Relaxed structures from a DFT study of the ligand transfer O* + CCl4 → O-CCl3* + Cl*, which hands Cl to a top Sn atom (originally bonded to 5 O) on bare rutile SnO2(110)

They can include metastable forms and reference structures, such as a clean host or a free molecule. Learned potentials proposed many of the starting structures, and made any amorphous part.

A slab (CCl4O96Sn48), relaxed in r2SCAN+rVV10 with the first 72 atoms held:
149
Lattice="11.7086 0 0 4.0184 10.9974 0 0 0 30" pbc="T T F"
O 7.163 0.916 6
O 9.784 2.749 6
O 12.405 4.582 6
O 3.318 6.415 6
O 5.939 8.248 6
O 8.56 10.081 6
Sn 5.852 0 7.164
Sn 8.473 1.833 7.164
Sn 11.095 3.666 7.164
Sn 13.716 5.498 7.164
Sn 4.628 7.331 7.164
Sn 7.25 9.164 7.164
O 9.682 0.104 7.285
O 4.644 1.728 7.286
O 12.303 1.937 7.285
O 7.265 3.561 7.286
O 3.216 3.77 7.285
O 9.886 5.394 7.286
O 5.837 5.603 7.285
O 12.507 7.226 7.286
O 8.458 7.436 7.285
O 3.42 9.059 7.286
O 11.079 9.269 7.285
O 6.041 10.892 7.286
Sn 11.706 0 7.57
Sn 2.619 1.833 7.57
Sn 5.24 3.666 7.57
Sn 7.861 5.498 7.57
Sn 10.482 7.331 7.57
Sn 13.104 9.164 7.57
O 7.163 0.916 8.616
O 9.784 2.749 8.616
O 12.405 4.582 8.616
O 3.318 6.415 8.616
O 5.939 8.248 8.616
O 8.56 10.08 8.616
O 11.706 0 9.556
O 2.619 1.833 9.556
O 5.24 3.666 9.556
O 7.861 5.499 9.556
O 10.482 7.332 9.556
O 13.103 9.165 9.556
Sn 7.163 0.916 10.634
Sn 9.784 2.749 10.634
Sn 12.405 4.582 10.634
Sn 3.317 6.415 10.634
Sn 5.939 8.248 10.634
Sn 8.56 10.081 10.634
O 9.226 0.756 10.745
O 5.099 1.077 10.744
O 11.847 2.589 10.745
O 7.72 2.91 10.744
O 2.76 4.421 10.745
O 10.341 4.743 10.744
O 5.381 6.254 10.745
O 12.962 6.576 10.744
O 8.002 8.087 10.745
O 3.875 8.409 10.744
O 10.623 9.92 10.745
O 6.496 10.242 10.744
Sn 1.308 0.916 10.898
Sn 3.929 2.749 10.898
Sn 6.551 4.582 10.898
Sn 9.172 6.415 10.898
Sn 11.793 8.248 10.898
Sn 14.414 10.081 10.898
O 11.706 0 12.166
O 2.619 1.833 12.166
O 5.24 3.666 12.166
O 7.861 5.498 12.166
O 10.482 7.331 12.166
O 13.104 9.164 12.166
O 7.164 0.924 12.719
O 9.788 2.758 12.726
O 12.396 4.582 12.727
O 3.308 6.415 12.718
O 5.937 8.252 12.716
O 8.558 10.086 12.717
Sn 5.854 0.003 13.983
Sn 8.478 1.837 13.991
Sn 11.093 3.669 14.017
Sn 13.709 5.494 13.995
Sn 4.624 7.332 13.977
Sn 7.248 9.167 13.984
O 9.641 0.159 14.135
O 4.682 1.673 14.145
O 12.263 1.994 14.143
O 7.303 3.508 14.147
O 3.178 3.826 14.136
O 5.794 5.661 14.13
O 8.416 7.496 14.132
O 3.458 9.005 14.144
O 11.04 9.33 14.13
O 6.079 10.838 14.146
Sn 11.703 0.003 14.247
Sn 2.617 1.836 14.248
Sn 5.239 3.667 14.247
O 9.922 5.343 14.155
Sn 7.857 5.503 14.245
O 12.544 7.172 14.15
Sn 10.48 7.337 14.247
Sn 13.102 9.166 14.249
O 7.164 0.913 15.329
O 9.781 2.732 15.346
O 3.322 6.415 15.32
O 5.939 8.245 15.323
O 8.564 10.079 15.326
O 12.421 4.574 15.353
O 11.698 0.005 16.266
O 2.616 1.837 16.266
O 5.235 3.672 16.265
O 7.83 5.525 16.26
O 10.465 7.374 16.263
O 13.094 9.177 16.269
Sn 7.164 0.916 17.311
Sn 9.777 2.761 17.343
Sn 3.319 6.416 17.299
Sn 5.935 8.254 17.305
Sn 8.562 10.081 17.307
Sn 12.403 4.581 17.359
O 10.367 4.712 17.457
O 9.184 0.814 17.622
O 5.136 1.024 17.592
O 11.796 2.64 17.62
O 7.746 2.856 17.598
O 2.733 4.482 17.588
O 5.34 6.318 17.613
O 13.01 6.531 17.592
O 7.958 8.146 17.614
O 3.91 8.355 17.581
O 10.582 9.979 17.622
O 6.536 10.191 17.583
Sn 1.304 0.918 17.697
Sn 3.928 2.752 17.714
Sn 6.54 4.586 17.704
Sn 9.169 6.417 17.69
Sn 11.791 8.249 17.716
Sn 14.408 10.08 17.713
O 2.616 1.827 18.878
O 5.241 3.665 18.885
O 7.871 5.482 18.87
O 10.485 7.31 18.876
O 13.104 9.16 18.888
O 4.042 10.96 18.876
Cl 12.354 4.767 20.209
Cl 9.678 3.556 20.31
Cl 12.007 1.999 21.084
C 11.289 3.564 21.099
Cl 11.093 4.197 22.724
